Relaxed structures: P3221 SiO2(01-11) on P42/mnm MnF2(100)

2 cells of SiO2(01-11) on 4 of MnF2(100), with [2-1-10] along [010]; the film is strained by −0.8% and −3.8% in the plane and +0.6% along its normal. The learned potential PET-MAD placed the film on the substrate, for up to three pairs of terminations. DFT then relaxed up to 6 Å on each side of the interface, with the rest of the substrate held and the rest of the film rigid, and the same atoms of each slab alone.

The interface (64 F, 32 Mn, 72 O and 36 Si atoms), relaxed in r2SCAN+rVV10:
204
Lattice="0 4.8354 0 -13.1587 0 0 0 0 51.84" pbc="T T F"
F -9.869 1.47 6.586
F -6.579 1.47 6.586
F -3.29 1.47 6.586
F 0 1.47 6.586
Mn -11.514 2.418 7.534
Mn -8.224 2.418 7.534
Mn -4.934 2.418 7.534
Mn -1.645 2.418 7.534
F -9.869 3.366 8.482
F -6.579 3.366 8.482
F -3.29 3.366 8.482
F 0 3.366 8.482
F -11.514 0.948 9.004
F -8.224 0.948 9.004
F -4.934 0.948 9.004
F -1.645 0.948 9.004
Mn -9.869 0 9.952
Mn -6.579 0 9.952
Mn -3.29 0 9.952
Mn 0 0 9.952
F -11.514 3.887 10.9
F -8.224 3.887 10.9
F -4.934 3.887 10.9
F -1.645 3.887 10.9
F -9.869 1.47 11.421
F -6.579 1.47 11.421
F -3.29 1.47 11.421
F 0 1.47 11.421
Mn -11.514 2.418 12.369
Mn -8.224 2.418 12.369
Mn -4.934 2.418 12.369
Mn -1.645 2.418 12.369
F -9.869 3.366 13.317
F -6.579 3.366 13.317
F -3.29 3.366 13.317
F 0 3.366 13.317
F -11.514 0.948 13.839
F -8.224 0.948 13.839
F -4.934 0.948 13.839
F -1.645 0.948 13.839
Mn -9.869 0 14.787
Mn -6.579 0 14.787
Mn -3.29 0 14.787
Mn 0 0 14.787
F -11.514 3.887 15.735
F -8.224 3.887 15.735
F -4.934 3.887 15.735
F -1.645 3.887 15.735
F -9.869 1.47 16.257
F -6.579 1.47 16.257
F -3.29 1.47 16.257
F 0 1.47 16.257
Mn -11.514 2.418 17.205
Mn -8.224 2.418 17.205
Mn -4.934 2.418 17.205
Mn -1.645 2.418 17.205
F -9.869 3.366 18.153
F -6.579 3.366 18.153
F -3.29 3.366 18.153
F 0 3.366 18.153
F -11.514 0.948 18.674
F -8.224 0.948 18.674
F -4.934 0.948 18.674
F -1.645 0.948 18.674
Mn -9.869 0 19.622
Mn -6.579 0 19.622
Mn -3.29 0 19.622
Mn 0 0 19.622
F -8.194 3.84 20.504
F -11.553 3.868 20.5
F -1.662 3.848 20.552
F -4.907 3.858 20.552
F -6.576 1.424 21.102
F -9.887 1.464 21.072
F -3.269 1.392 21.184
F -0.021 1.432 21.174
Mn -8.234 2.373 22.014
Mn -4.947 2.378 22.005
Mn -1.635 2.402 22.067
Mn -11.551 2.549 22.054
F -9.826 3.548 22.643
F -6.545 3.402 22.846
F -0.133 3.524 22.945
F -3.291 3.355 22.972
F -11.351 1.079 23.423
F -8.191 1.022 23.621
F -5.041 1.003 23.593
F -1.768 0.986 23.763
Mn -9.857 4.729 24.309
Mn -3.432 4.824 24.353
Mn -12.965 0.235 24.465
Mn -6.648 4.616 24.491
F -11.493 3.726 24.832
F -8.358 3.611 24.995
F -4.843 3.821 25.319
F -1.585 3.796 25.591
O -12.616 1.222 26.132
O -6.795 0.378 26.555
O -10.79 2.917 27.223
Si -1.501 3.8 27.218
O -4.334 0.85 27.253
Si -12.182 2.082 27.363
O -8.242 2.703 27.53
O -9.216 0.268 27.623
O -1.771 0.48 27.643
Si -7.873 1.159 27.6
O -2.756 2.894 27.653
O -0.115 3.268 27.721
Si -5.685 0.185 27.811
Si -9.558 3.545 27.987
Si -3.038 1.368 28.066
O -6.699 1.083 28.74
O -12.059 1.233 28.762
O -5.414 3.746 28.782
O -3.358 1.168 29.625
O -9.782 3.48 29.591
Si -12.233 1.234 30.355
Si -5.637 3.691 30.43
O -8.439 0.648 30.607
O -1.81 3.029 30.56
O -0.349 0.319 30.785
O -6.897 2.767 30.832
Si -3.083 2.112 30.908
Si -9.665 4.474 30.864
O -12.427 2.724 30.971
O -5.838 0.317 31.078
O -10.957 0.568 31.067
O -4.33 3.088 31.133
Si -7.14 1.248 31.338
Si -0.542 3.651 31.337
O -2.853 1.196 32.202
O -9.432 3.613 32.202
O -7.425 1.2 32.933
O -0.846 3.618 32.933
Si -3.128 1.241 33.795
Si -9.707 3.658 33.795
O -12.513 0.652 33.917
O -5.934 3.07 33.917
O -4.412 0.325 34.145
O -10.991 2.742 34.145
Si -7.181 2.107 34.24
Si -0.601 4.525 34.24
O -9.956 0.322 34.327
O -3.376 2.74 34.327
O -1.856 0.643 34.565
O -8.435 3.061 34.565
Si -11.235 1.244 34.681
Si -4.655 3.662 34.681
O -6.927 1.196 35.544
O -0.348 3.613 35.544
O -11.499 1.2 36.275
O -4.92 3.618 36.275
Si -7.202 1.241 37.138
Si -0.623 3.658 37.138
O -3.429 0.652 37.26
O -10.008 3.07 37.26
O -8.486 0.325 37.487
O -1.907 2.742 37.487
Si -11.255 2.107 37.582
Si -4.675 4.525 37.582
O -0.871 0.322 37.669
O -7.45 2.74 37.669
O -5.93 0.643 37.907
O -12.509 3.061 37.907
Si -2.15 1.244 38.023
Si -8.729 3.662 38.023
O -11.001 1.196 38.887
O -4.422 3.613 38.887
O -2.414 1.2 39.617
O -8.994 3.618 39.617
O -7.567 0.748 40.419
O -0.988 3.166 40.419
Si -11.314 1.234 40.463
Si -4.734 3.651 40.463
O -12.543 0.27 40.73
O -5.963 2.687 40.73
Si -2.099 2.116 40.887
Si -8.678 4.533 40.887
O -5.005 0.294 41.005
O -11.585 2.711 41.005
Si -6.31 1.232 41.322
Si -12.889 3.65 41.322
O -10.024 0.636 41.434
O -3.444 3.054 41.434
O -1.638 1.202 42.094
O -8.217 3.62 42.094
O -6.739 1.144 42.844
O -0.16 3.561 42.844
Si -10.31 1.004 43.371
Si -3.731 3.421 43.371
O -3.412 0.117 43.512
O -11.819 0.637 43.469
O -9.992 2.535 43.512
O -5.24 3.055 43.469
Si -2.092 1.048 43.66
Si -8.671 3.465 43.66
O -9.216 0.093 44.071
O -2.637 2.511 44.071
Si -6.242 1.934 44.243
Si -12.821 4.351 44.243
O -0.969 0.462 44.588
O -7.548 2.88 44.588
O -5.621 1.069 45.341
O -12.2 3.487 45.341

The strained slab of P3221 SiO2(01-11) alone (72 O and 36 Si atoms), relaxed in r2SCAN+rVV10:
108
Lattice="0 4.8354 0 -13.1587 0 0 0 0 32" pbc="T T F"
O -6.875 0.392 6.672
O -0.295 2.809 6.67
O -1.839 0.365 7.346
O -8.418 2.784 7.341
O -4.386 0.901 7.405
O -10.965 3.319 7.407
Si -7.907 1.287 7.619
Si -1.327 3.702 7.62
Si -5.788 0.341 7.928
O -9.239 0.41 7.853
Si -12.367 2.757 7.926
O -2.66 2.826 7.853
Si -2.973 1.26 8.084
Si -9.55 3.678 8.083
O -6.751 1.365 8.791
O -0.171 3.777 8.792
O -12.168 1.458 8.871
O -5.589 3.879 8.874
O -3.076 1.006 9.684
O -9.647 3.422 9.684
Si -12.22 1.282 10.505
Si -5.641 3.705 10.508
O -8.347 0.603 10.728
O -1.766 3.017 10.727
O -0.294 0.374 11.024
O -10.882 0.565 10.999
Si -3.012 2.035 10.951
O -6.873 2.796 11.027
O -4.302 2.989 11.004
Si -9.589 4.452 10.95
O -5.772 0.335 11.193
O -12.353 2.746 11.193
Si -7.085 1.256 11.476
Si -0.506 3.67 11.476
O -2.863 1.216 12.325
O -9.443 3.634 12.325
O -7.435 1.22 13.056
O -0.856 3.638 13.056
Si -3.138 1.261 13.919
Si -9.718 3.679 13.919
O -12.524 0.673 14.041
O -5.944 3.091 14.041
O -4.422 0.345 14.268
O -11.002 2.763 14.268
Si -7.191 2.127 14.364
Si -0.611 4.545 14.364
O -9.966 0.343 14.451
O -3.386 2.76 14.451
O -1.866 0.663 14.688
O -8.445 3.081 14.688
Si -11.245 1.264 14.804
Si -4.666 3.682 14.804
O -6.937 1.216 15.668
O -0.358 3.634 15.668
O -11.509 1.22 16.399
O -4.93 3.638 16.399
Si -7.212 1.261 17.261
Si -0.633 3.679 17.261
O -3.439 0.673 17.383
O -10.018 3.091 17.383
O -8.496 0.345 17.611
O -1.917 2.763 17.611
Si -11.265 2.127 17.706
Si -4.686 4.545 17.706
O -0.881 0.343 17.793
O -7.46 2.76 17.793
O -5.94 0.663 18.031
O -12.519 3.081 18.031
Si -2.16 1.264 18.146
Si -8.74 3.682 18.146
O -11.011 1.216 19.01
O -4.432 3.634 19.01
O -2.425 1.22 19.741
O -9.004 3.638 19.741
O -7.577 0.768 20.543
O -0.998 3.186 20.543
Si -11.324 1.254 20.586
Si -4.745 3.672 20.586
O -12.553 0.29 20.854
O -5.973 2.708 20.854
Si -2.109 2.136 21.011
Si -8.688 4.554 21.011
O -5.016 0.314 21.129
O -11.595 2.732 21.129
Si -6.32 1.252 21.446
Si -12.899 3.67 21.446
O -10.034 0.657 21.558
O -3.454 3.074 21.558
O -1.648 1.223 22.217
O -8.227 3.64 22.217
O -6.75 1.164 22.967
O -0.171 3.582 22.967
Si -10.32 1.024 23.495
Si -3.741 3.442 23.495
O -3.423 0.138 23.636
O -11.829 0.658 23.592
O -10.002 2.555 23.636
O -5.25 3.076 23.592
Si -2.103 1.068 23.783
Si -8.682 3.486 23.783
O -9.226 0.114 24.195
O -2.647 2.531 24.195
Si -6.252 1.954 24.366
Si -12.832 4.372 24.366
O -0.979 0.483 24.711
O -7.558 2.9 24.711
O -5.631 1.09 25.465
O -12.21 3.507 25.465
